Relaxed structures: GaSb/In0.3125Ga0.6875As0.75Sb0.25 on GaSb(001)

Each layer is strained to the substrate's lattice, and an alloy is one quasirandom cell.

A superlattice of the two layers (As18Ga39In9Sb30), relaxed in r2SCAN:
96
Lattice="8.6394 0 0 0 8.6394 0 0 0 35.4208" pbc="T T T"
Ga 0.012 0.089 0.827
Ga 8.626 4.246 0.815
Ga 4.344 4.335 0.789
Ga 4.318 8.634 0.765
Sb 2.179 0.001 2.321
Sb 6.47 0.021 2.312
Sb 2.171 4.327 2.301
Sb 6.477 4.301 2.34
Ga 2.186 2.169 3.83
Ga 2.159 6.477 3.832
Ga 6.487 6.487 3.822
Ga 6.458 2.153 3.861
Sb 0.009 2.16 5.343
Sb 4.324 6.479 5.349
Sb 4.314 2.162 5.386
Sb 0.001 6.48 5.353
Ga 0.004 0.002 6.869
Ga 0.002 4.317 6.873
Ga 4.32 4.329 6.888
Ga 4.318 8.631 6.883
Sb 2.158 4.322 8.405
Sb 6.485 4.321 8.399
Sb 2.156 8.635 8.397
Sb 6.486 8.637 8.393
Ga 2.157 2.153 9.918
Ga 6.484 2.156 9.913
Ga 2.155 6.484 9.925
Ga 6.486 6.481 9.919
Sb 4.324 2.148 11.429
Sb 8.637 2.155 11.442
Sb -0.001 6.479 11.448
Sb 4.322 6.486 11.436
Ga 4.316 4.313 12.933
Ga 4.328 0.001 12.972
Ga 0.003 4.316 12.962
Ga 8.631 8.638 12.969
Sb 2.156 0.002 14.478
Sb 2.174 4.305 14.469
Sb 6.464 4.317 14.456
Sb 6.483 8.635 14.514
Ga 2.163 2.154 16.011
Ga 6.472 2.186 16.006
Ga 6.46 6.446 16.012
Ga 2.177 6.472 15.976
Sb 4.321 2.153 17.533
Sb 8.634 2.226 17.519
Sb 0.017 6.395 17.475
Sb 4.299 6.47 17.536
Ga 0.08 4.331 19.095
Ga 4.237 4.306 19.056
Ga 4.325 8.635 19.057
In 8.607 8.607 19.15
As 2.29 0.009 20.436
As 2.179 4.292 20.457
Sb 6.455 4.389 20.536
As 6.321 8.555 20.527
In 2.291 6.499 21.93
In 2.215 2.116 22.007
Ga 6.324 6.593 22.011
In 6.426 2.039 22.083
Sb 8.557 6.622 23.403
As 0.017 1.981 23.486
As 4.386 6.521 23.547
As 4.304 2.13 23.627
In 8.628 4.229 24.82
Ga 4.338 4.338 24.819
Ga 4.322 0.001 24.987
Ga 0.002 0.057 25.03
As 2.168 0.012 26.338
As 6.475 0.022 26.364
Sb 2.259 4.329 26.391
Sb 6.385 4.312 26.418
Ga 2.206 2.05 27.774
Ga 6.442 2.062 27.8
Ga 2.189 6.61 27.751
Ga 6.454 6.591 27.772
As 0.007 2.194 29.046
As 0.018 6.454 29.017
As 4.321 2.088 29.142
As 4.304 6.556 29.118
Ga 0.072 4.339 30.342
Ga 4.251 4.319 30.346
Ga 4.322 0.001 30.525
In 8.621 8.625 30.536
As 2.172 4.306 31.703
Sb 6.469 4.4 31.805
As 2.265 0.018 31.873
As 6.358 8.568 31.95
In 2.186 2.2 33.339
In 2.267 6.442 33.264
In 6.456 2.111 33.426
Ga 6.356 6.547 33.352
As 4.389 6.472 34.844
Sb 8.564 6.49 34.801
As 0.021 2.164 34.883
As 4.3 2.18 34.925
